Relaxed structures: F-43m AlP(111)A on P63/mmc BaAgP(0001)

8 cells of AlP(111)A on 6 of BaAgP(0001), with [10-1] along [1-100]; the film is strained by +0.5% and +0.5% in the plane and −0.1% along its normal. The learned potential PET-MAD placed the film on the substrate, for up to three pairs of terminations. DFT then relaxed up to 6 Å on each side of the interface, with the rest of the substrate held and the rest of the film rigid, and the same atoms of each slab alone.

The interface (30 Ag, 56 Al, 30 Ba and 86 P atoms), relaxed in r2SCAN+rVV10:
202
Lattice="0 7.7661 0 -13.4512 0 0 0 0 57.6" pbc="T T F"
Ba -8.97 0.079 6.717
Ba -4.486 0.079 6.717
Ba -0.002 0.079 6.717
Ag -8.97 5.013 8.36
Ag -4.486 5.013 8.36
Ag -0.002 5.013 8.36
P -11.21 6.474 8.41
P -6.726 6.474 8.41
P -2.243 6.474 8.41
Ag -11.209 1.42 8.618
Ag -6.725 1.42 8.618
Ag -2.241 1.42 8.618
P -8.968 2.541 8.759
P -4.484 2.541 8.759
P -0.001 2.541 8.759
Ba -11.211 3.928 10.751
Ba -6.728 3.928 10.751
Ba -2.244 3.928 10.751
Ba -8.97 7.725 10.779
Ba -4.487 7.725 10.779
Ba -0.003 7.725 10.779
P -11.209 1.294 12.984
P -6.726 1.294 12.984
P -2.242 1.294 12.984
Ag -8.967 2.589 12.984
Ag -4.484 2.589 12.984
Ag 0 2.589 12.984
P -8.967 5.177 12.984
P -4.484 5.177 12.984
P 0 5.177 12.984
Ag -11.209 6.472 12.984
Ag -6.726 6.472 12.984
Ag -2.242 6.472 12.984
Ba -8.967 0 15.2
Ba -4.484 0 15.2
Ba 0 0 15.2
Ba -11.209 3.883 15.2
Ba -6.726 3.883 15.2
Ba -2.242 3.883 15.2
Ag -11.209 1.294 17.416
Ag -6.726 1.294 17.416
Ag -2.242 1.294 17.416
P -8.967 2.589 17.416
P -4.484 2.589 17.416
P 0 2.589 17.416
Ag -8.967 5.177 17.416
Ag -4.484 5.177 17.416
Ag 0 5.177 17.416
P -11.209 6.472 17.416
P -6.726 6.472 17.416
P -2.242 6.472 17.416
Ba -8.967 0 19.633
Ba -4.484 0 19.633
Ba 0 0 19.633
Ba -11.209 3.883 19.633
Ba -6.726 3.883 19.633
Ba -2.242 3.883 19.633
P -11.209 1.294 21.849
P -6.726 1.294 21.849
P -2.242 1.294 21.849
Ag -8.967 2.589 21.849
Ag -4.484 2.589 21.849
Ag 0 2.589 21.849
P -8.967 5.177 21.849
P -4.484 5.177 21.849
P 0 5.177 21.849
Ag -11.209 6.472 21.849
Ag -6.726 6.472 21.849
Ag -2.242 6.472 21.849
Ba -13.43 0.049 24.142
Ba -8.976 0.042 24.145
Ba -4.491 0.065 24.1
Ba -11.204 3.847 24.136
Ba -6.748 3.843 24.079
Ba -2.227 3.844 24.055
P -2.227 6.442 26.026
P -6.749 6.444 26.104
Ag -4.507 5.311 26.161
P -11.196 6.455 26.221
P -4.496 2.595 26.264
Ag -13.413 5.276 26.308
Ag -8.977 5.265 26.334
P -13.448 2.596 26.438
P -8.957 2.605 26.425
Ag -2.233 1.147 26.461
Ag -6.743 1.154 26.485
Ag -11.191 1.174 26.55
Ba -2.333 3.994 28.051
Ba -6.635 3.947 28.218
Ba -11.182 3.914 28.444
Al -11.245 7.746 30.838
Al -0.936 1.76 30.936
P -5.385 1.736 30.985
Al -7.655 1.993 31.038
P -8.988 3.88 31.021
P -5.368 5.987 30.991
Al -0.959 5.978 31.023
P -2.382 7.759 31.031
P -12.126 2.084 31.062
P -12.147 5.652 31.076
Al -7.64 5.754 31.087
P -8.883 7.751 31.087
Al -4.511 3.855 31.216
P -2.11 3.861 31.21
Al -12.203 1.931 33.448
Al -5.501 1.92 33.386
Al -8.861 3.872 33.426
Al -5.486 5.816 33.393
Al -2.143 7.76 33.42
Al -12.21 5.806 33.459
Al -8.86 7.754 33.518
Al -2.136 3.865 33.599
P -6.615 3.87 34.235
P -13.343 7.755 34.245
P -9.975 1.938 34.258
P -3.274 1.909 34.265
P -13.322 3.865 34.27
P -9.978 5.804 34.258
P -3.262 5.832 34.263
P -6.605 7.749 34.25
Al -9.978 1.927 36.628
Al -3.252 1.927 36.628
Al -13.341 3.869 36.628
Al -6.615 3.869 36.628
Al -9.978 5.81 36.628
Al -3.252 5.81 36.628
Al -13.341 7.752 36.628
Al -6.615 7.752 36.628
P -7.736 1.927 37.41
P -1.01 1.927 37.41
P -11.099 3.869 37.41
P -4.373 3.869 37.41
P -7.736 5.811 37.41
P -1.01 5.811 37.41
P -11.099 7.752 37.41
P -4.373 7.752 37.41
Al -7.736 1.927 39.778
Al -1.01 1.927 39.778
Al -11.099 3.869 39.778
Al -4.373 3.869 39.778
Al -7.736 5.81 39.778
Al -1.01 5.81 39.778
Al -11.099 7.752 39.778
Al -4.373 7.752 39.778
P -12.22 1.927 40.56
P -5.494 1.927 40.56
P -8.857 3.869 40.56
P -2.131 3.869 40.56
P -12.22 5.811 40.56
P -5.494 5.811 40.56
P -8.857 7.752 40.56
P -2.131 7.752 40.56
Al -12.22 1.927 42.928
Al -5.494 1.927 42.928
Al -8.857 3.869 42.928
Al -2.131 3.869 42.928
Al -12.22 5.81 42.928
Al -5.494 5.81 42.928
Al -8.857 7.752 42.928
Al -2.131 7.752 42.928
P -9.978 1.927 43.709
P -3.252 1.927 43.709
P -13.341 3.869 43.709
P -6.615 3.869 43.709
P -9.978 5.811 43.709
P -3.252 5.811 43.709
P -13.341 7.752 43.709
P -6.615 7.752 43.709
Al -9.978 1.927 46.078
Al -3.252 1.927 46.078
Al -13.341 3.869 46.078
Al -6.615 3.869 46.078
Al -9.978 5.81 46.078
Al -3.252 5.81 46.078
Al -13.341 7.752 46.078
Al -6.615 7.752 46.078
P -1.003 1.928 46.792
P -11.101 3.863 46.793
P -4.375 3.877 46.793
P -7.729 5.811 46.792
P -4.376 7.746 46.793
P -11.101 7.76 46.793
P -7.736 1.928 47.025
P -1.011 5.811 47.025
Al -11.185 0.138 49.134
Al -0.845 1.933 49.133
Al -11.182 3.729 49.134
Al -4.459 4.021 49.134
Al -7.57 5.816 49.133
Al -4.456 7.612 49.134
Al -7.737 1.938 49.496
Al -1.011 5.821 49.496
P -2.19 0.092 50.004
P -5.381 1.931 50.002
P -2.189 3.779 50.001
P -8.916 3.975 50.004
P -12.106 5.814 50.002
P -8.915 7.662 50.001
P -12.224 1.934 50.169
P -5.498 5.817 50.169
Al -3.255 1.934 50.897
Al -9.98 5.817 50.897

The strained slab of F-43m AlP(111)A alone (56 Al and 56 P atoms), relaxed in r2SCAN+rVV10:
112
Lattice="0 7.7661 0 -13.4512 0 0 0 0 33.6" pbc="T T F"
Al -0.922 1.788 6.845
Al -7.648 2.066 6.846
Al -4.531 3.869 6.846
Al -7.649 5.671 6.846
Al -0.921 5.948 6.845
Al -11.257 7.752 6.845
P -5.381 1.738 6.899
P -12.107 2.116 6.897
P -9.061 3.868 6.901
P -12.106 5.621 6.897
P -5.382 6 6.898
P -2.334 7.751 6.9
P -2.127 3.868 6.955
P -8.853 7.752 6.955
Al -12.208 1.936 9.275
Al -5.482 1.92 9.276
Al -8.858 3.869 9.278
Al -12.208 5.802 9.275
Al -5.482 5.819 9.276
Al -2.132 7.752 9.277
Al -2.124 3.869 9.381
Al -8.85 7.752 9.381
P -9.976 1.935 10.114
P -3.249 1.919 10.114
P -13.325 3.869 10.114
P -6.608 3.869 10.112
P -9.976 5.803 10.114
P -3.25 5.819 10.114
P -13.333 7.752 10.112
P -6.6 7.752 10.114
Al -9.97 1.928 12.482
Al -3.244 1.928 12.482
Al -13.333 3.87 12.482
Al -6.607 3.87 12.482
Al -9.97 5.811 12.482
Al -3.244 5.811 12.482
Al -13.333 7.753 12.482
Al -6.607 7.753 12.482
P -7.728 1.929 13.264
P -1.002 1.929 13.264
P -11.091 3.87 13.264
P -4.365 3.87 13.264
P -7.728 5.812 13.264
P -1.002 5.812 13.264
P -11.091 7.753 13.264
P -4.365 7.753 13.264
Al -7.728 1.928 15.632
Al -1.002 1.928 15.632
Al -11.091 3.87 15.632
Al -4.365 3.87 15.632
Al -7.728 5.811 15.632
Al -1.002 5.811 15.632
Al -11.091 7.753 15.632
Al -4.365 7.753 15.632
P -12.212 1.929 16.413
P -5.486 1.929 16.413
P -8.849 3.87 16.413
P -2.123 3.87 16.413
P -12.212 5.812 16.413
P -5.486 5.812 16.413
P -8.849 7.753 16.413
P -2.123 7.753 16.413
Al -12.212 1.928 18.782
Al -5.486 1.928 18.782
Al -8.849 3.87 18.782
Al -2.123 3.87 18.782
Al -12.212 5.811 18.782
Al -5.486 5.811 18.782
Al -8.849 7.753 18.782
Al -2.123 7.753 18.782
P -9.97 1.929 19.563
P -3.244 1.929 19.563
P -13.332 3.87 19.563
P -6.607 3.87 19.563
P -9.97 5.812 19.563
P -3.244 5.812 19.563
P -13.332 7.753 19.563
P -6.607 7.753 19.563
Al -9.97 1.928 21.931
Al -3.244 1.928 21.931
Al -13.333 3.87 21.931
Al -6.607 3.87 21.931
Al -9.97 5.811 21.931
Al -3.244 5.811 21.931
Al -13.333 7.753 21.931
Al -6.607 7.753 21.931
P -0.995 1.929 22.646
P -11.093 3.865 22.646
P -4.367 3.878 22.647
P -7.721 5.812 22.646
P -4.368 7.747 22.646
P -11.093 7.761 22.647
P -7.728 1.929 22.878
P -1.003 5.813 22.878
Al -11.177 0.14 24.988
Al -0.836 1.934 24.986
Al -11.174 3.73 24.988
Al -4.451 4.023 24.988
Al -7.562 5.817 24.986
Al -4.448 7.613 24.988
Al -7.729 1.939 25.35
Al -1.004 5.822 25.35
P -2.182 0.094 25.858
P -5.373 1.932 25.856
P -2.181 3.78 25.854
P -8.908 3.977 25.858
P -12.098 5.815 25.856
P -8.906 7.663 25.854
P -12.216 1.935 26.022
P -5.49 5.818 26.022
Al -3.246 1.935 26.751
Al -9.972 5.819 26.751

The interface (30 Ag, 56 Al, 30 Ba and 86 P atoms), relaxed in r2SCAN+rVV10:
202
Lattice="0 7.7661 0 -13.4512 0 0 0 0 60.48" pbc="T T F"
Ba -8.97 0.079 7.551
Ba -4.486 0.079 7.551
Ba -0.002 0.079 7.551
Ag -8.97 5.013 9.195
Ag -4.486 5.013 9.195
Ag -0.002 5.013 9.195
P -11.21 6.474 9.245
P -6.726 6.474 9.245
P -2.243 6.474 9.245
Ag -11.209 1.42 9.453
Ag -6.725 1.42 9.453
Ag -2.241 1.42 9.453
P -8.968 2.541 9.594
P -4.484 2.541 9.594
P -0.001 2.541 9.594
Ba -11.211 3.928 11.586
Ba -6.728 3.928 11.586
Ba -2.244 3.928 11.586
Ba -8.97 7.725 11.614
Ba -4.487 7.725 11.614
Ba -0.003 7.725 11.614
P -11.209 1.294 13.819
P -6.726 1.294 13.819
P -2.242 1.294 13.819
Ag -8.967 2.589 13.819
Ag -4.484 2.589 13.819
Ag 0 2.589 13.819
P -8.967 5.177 13.819
P -4.484 5.177 13.819
P 0 5.177 13.819
Ag -11.209 6.472 13.819
Ag -6.726 6.472 13.819
Ag -2.242 6.472 13.819
Ba -8.967 0 16.035
Ba -4.484 0 16.035
Ba 0 0 16.035
Ba -11.209 3.883 16.035
Ba -6.726 3.883 16.035
Ba -2.242 3.883 16.035
Ag -11.209 1.294 18.252
Ag -6.726 1.294 18.252
Ag -2.242 1.294 18.252
P -8.967 2.589 18.252
P -4.484 2.589 18.252
P 0 2.589 18.252
Ag -8.967 5.177 18.252
Ag -4.484 5.177 18.252
Ag 0 5.177 18.252
P -11.209 6.472 18.252
P -6.726 6.472 18.252
P -2.242 6.472 18.252
Ba -8.967 0 20.468
Ba -4.484 0 20.468
Ba 0 0 20.468
Ba -11.209 3.883 20.468
Ba -6.726 3.883 20.468
Ba -2.242 3.883 20.468
P -11.209 1.294 22.684
P -6.726 1.294 22.684
P -2.242 1.294 22.684
Ag -8.967 2.589 22.684
Ag -4.484 2.589 22.684
Ag 0 2.589 22.684
P -8.967 5.177 22.684
P -4.484 5.177 22.684
P 0 5.177 22.684
Ag -11.209 6.472 22.684
Ag -6.726 6.472 22.684
Ag -2.242 6.472 22.684
Ba -11.221 3.849 24.924
Ba -6.728 3.848 24.919
Ba -2.244 3.847 24.926
Ba -8.975 0.047 24.963
Ba -4.488 0.04 24.961
Ba -0.002 0.036 24.968
P -11.212 6.457 26.996
P -6.745 6.461 26.963
P -2.248 6.451 26.954
P -4.51 2.616 27.143
Ag -13.447 5.22 27.137
Ag -8.98 5.226 27.096
Ag -4.509 5.229 27.117
P -13.439 2.612 27.161
P -8.984 2.608 27.17
Ag -11.22 1.194 27.33
Ag -6.728 1.197 27.319
Ag -2.249 1.19 27.311
Ba -2.277 3.988 29.22
Ba -11.16 3.997 29.289
Ba -6.806 4.011 29.267
P 0.001 4.271 31.448
P -4.568 4.258 31.46
Al -8.924 4.236 32.57
Al -5.498 2.663 33.039
Al -2.061 4.26 33.028
Al -5.508 5.843 33.033
Al -12.55 2.631 33.16
Al -12.543 5.877 33.155
Al -9.025 0.361 33.437
P -6.633 0.368 33.531
P -13.394 0.369 33.703
Al -2.245 0.365 33.708
P -10.176 2.394 33.703
P -10.17 6.091 33.698
P -3.298 2.375 33.921
P -3.308 6.129 33.924
P -6.927 4.249 34.005
P -0.125 4.255 34.457
Al -6.707 0.363 36.073
Al -10.111 2.312 36.15
Al -10.108 6.174 36.145
Al -13.399 0.362 36.186
Al -3.358 2.318 36.304
Al -6.802 4.246 36.315
Al -3.36 6.175 36.306
Al -0.01 4.245 36.684
P -11.193 0.359 37.004
P -4.514 0.364 37.015
P -7.874 2.251 37.005
P -7.873 6.241 37.005
P -1.133 2.227 37.107
P -11.146 4.245 37.08
P -4.518 4.246 37.056
P -1.134 6.264 37.107
Al -11.225 0.363 39.425
Al -4.499 0.363 39.425
Al -7.862 2.304 39.425
Al -1.136 2.304 39.425
Al -11.225 4.246 39.425
Al -4.499 4.246 39.425
Al -7.862 6.187 39.425
Al -1.136 6.187 39.425
P -8.982 0.363 40.207
P -2.257 0.363 40.207
P -12.345 2.305 40.207
P -5.62 2.305 40.207
P -8.982 4.246 40.207
P -2.257 4.246 40.207
P -12.345 6.188 40.207
P -5.62 6.188 40.207
Al -8.983 0.363 42.575
Al -2.257 0.363 42.575
Al -12.345 2.304 42.575
Al -5.62 2.304 42.575
Al -8.983 4.246 42.575
Al -2.257 4.246 42.575
Al -12.345 6.187 42.575
Al -5.62 6.187 42.575
P -6.741 0.363 43.356
P -0.015 0.363 43.356
P -10.103 2.305 43.356
P -3.378 2.305 43.356
P -6.741 4.246 43.356
P -0.015 4.246 43.356
P -10.103 6.188 43.356
P -3.378 6.188 43.356
Al -6.741 0.363 45.725
Al -0.015 0.363 45.725
Al -10.104 2.304 45.725
Al -3.378 2.304 45.725
Al -6.741 4.246 45.725
Al -0.015 4.246 45.725
Al -10.104 6.187 45.725
Al -3.378 6.187 45.725
P -11.224 0.363 46.506
P -4.499 0.363 46.506
P -7.861 2.305 46.506
P -1.136 2.305 46.506
P -11.224 4.246 46.506
P -4.499 4.246 46.506
P -7.861 6.188 46.506
P -1.136 6.188 46.506
Al -11.226 0.369 48.873
Al -4.482 0.37 48.88
Al -7.874 2.329 48.88
Al -1.149 2.293 48.881
Al -11.208 4.253 48.88
Al -4.5 4.252 48.873
Al -7.874 6.176 48.881
Al -1.148 6.212 48.88
P -2.26 0.37 49.633
P -8.985 4.253 49.633
P -8.959 0.371 49.66
P -12.36 2.332 49.659
P -5.634 2.291 49.659
P -2.233 4.254 49.66
P -12.36 6.174 49.659
P -5.634 6.215 49.659
Al -9.456 0.373 51.976
Al -2.262 0.373 52.011
Al -12.116 1.908 51.977
Al -5.391 2.719 51.975
Al -8.988 4.256 52.011
Al -2.73 4.256 51.976
Al -5.39 5.791 51.977
Al -12.117 6.601 51.975
P -0.064 0.372 52.961
P -3.361 2.275 52.962
P -10.087 2.353 52.961
P -6.79 4.255 52.961
P -10.087 6.158 52.962
P -3.362 6.236 52.961

The strained slab of F-43m AlP(111)A alone (56 Al and 56 P atoms), relaxed in r2SCAN+rVV10:
112
Lattice="0 7.7661 0 -13.4512 0 0 0 0 34.56" pbc="T T F"
P -11.207 4.238 6.556
P -4.478 4.237 6.554
Al -12.231 2.647 8.067
Al -5.505 2.647 8.063
Al -9.397 4.238 8.145
Al -2.671 4.239 8.147
Al -12.231 5.83 8.066
Al -5.505 5.829 8.063
P -13.283 0.356 8.611
P -6.556 0.355 8.61
Al -8.866 0.355 8.7
Al -2.141 0.355 8.699
P -7.038 4.239 8.92
P -0.313 4.239 8.924
P -10.124 2.228 9.101
P -3.4 2.228 9.1
P -10.125 6.248 9.1
P -3.4 6.249 9.1
Al -13.408 0.355 11.145
Al -6.683 0.356 11.145
Al -6.822 4.238 11.276
Al -0.097 4.239 11.279
Al -10.091 2.287 11.433
Al -3.365 2.288 11.432
Al -10.091 6.189 11.432
Al -3.365 6.189 11.432
P -11.25 0.355 12.131
P -4.525 0.355 12.131
P -7.826 2.255 12.098
P -1.101 2.254 12.098
P -11.271 4.238 12.098
P -4.546 4.238 12.098
P -7.826 6.222 12.097
P -1.101 6.223 12.098
Al -11.232 0.356 14.476
Al -4.507 0.356 14.476
Al -7.87 2.297 14.476
Al -1.144 2.297 14.476
Al -11.232 4.239 14.476
Al -4.507 4.239 14.476
Al -7.87 6.18 14.476
Al -1.144 6.18 14.476
P -8.991 0.356 15.258
P -2.265 0.356 15.258
P -12.353 2.298 15.258
P -5.628 2.298 15.258
P -8.991 4.239 15.258
P -2.265 4.239 15.258
P -12.353 6.181 15.258
P -5.628 6.181 15.258
Al -8.991 0.356 17.626
Al -2.265 0.356 17.626
Al -12.354 2.297 17.626
Al -5.628 2.297 17.626
Al -8.991 4.239 17.626
Al -2.265 4.239 17.626
Al -12.354 6.18 17.626
Al -5.628 6.18 17.626
P -6.749 0.356 18.407
P -0.023 0.356 18.407
P -10.111 2.298 18.407
P -3.386 2.298 18.407
P -6.749 4.239 18.407
P -0.023 4.239 18.407
P -10.111 6.181 18.407
P -3.386 6.181 18.407
Al -6.749 0.356 20.776
Al -0.023 0.356 20.776
Al -10.112 2.297 20.776
Al -3.386 2.297 20.776
Al -6.749 4.239 20.776
Al -0.023 4.239 20.776
Al -10.112 6.18 20.776
Al -3.386 6.18 20.776
P -11.232 0.356 21.557
P -4.507 0.356 21.557
P -7.87 2.298 21.557
P -1.144 2.298 21.557
P -11.232 4.239 21.557
P -4.507 4.239 21.557
P -7.87 6.181 21.557
P -1.144 6.181 21.557
Al -11.234 0.362 23.924
Al -4.49 0.363 23.931
Al -7.882 2.322 23.931
Al -1.157 2.286 23.932
Al -11.216 4.246 23.931
Al -4.508 4.245 23.924
Al -7.882 6.169 23.932
Al -1.156 6.205 23.931
P -8.967 0.364 24.711
P -2.268 0.363 24.684
P -12.368 2.325 24.71
P -5.642 2.284 24.71
P -8.993 4.246 24.684
P -2.241 4.247 24.711
P -12.368 6.167 24.71
P -5.642 6.208 24.71
Al -9.464 0.366 27.027
Al -12.124 1.901 27.028
Al -5.399 2.712 27.026
Al -2.738 4.249 27.027
Al -5.398 5.784 27.028
Al -12.125 6.595 27.026
Al -2.27 0.367 27.062
Al -8.995 4.25 27.062
P -0.072 0.365 28.012
P -10.095 2.347 28.012
P -3.369 2.268 28.013
P -6.798 4.248 28.012
P -10.095 6.151 28.013
P -3.37 6.23 28.012
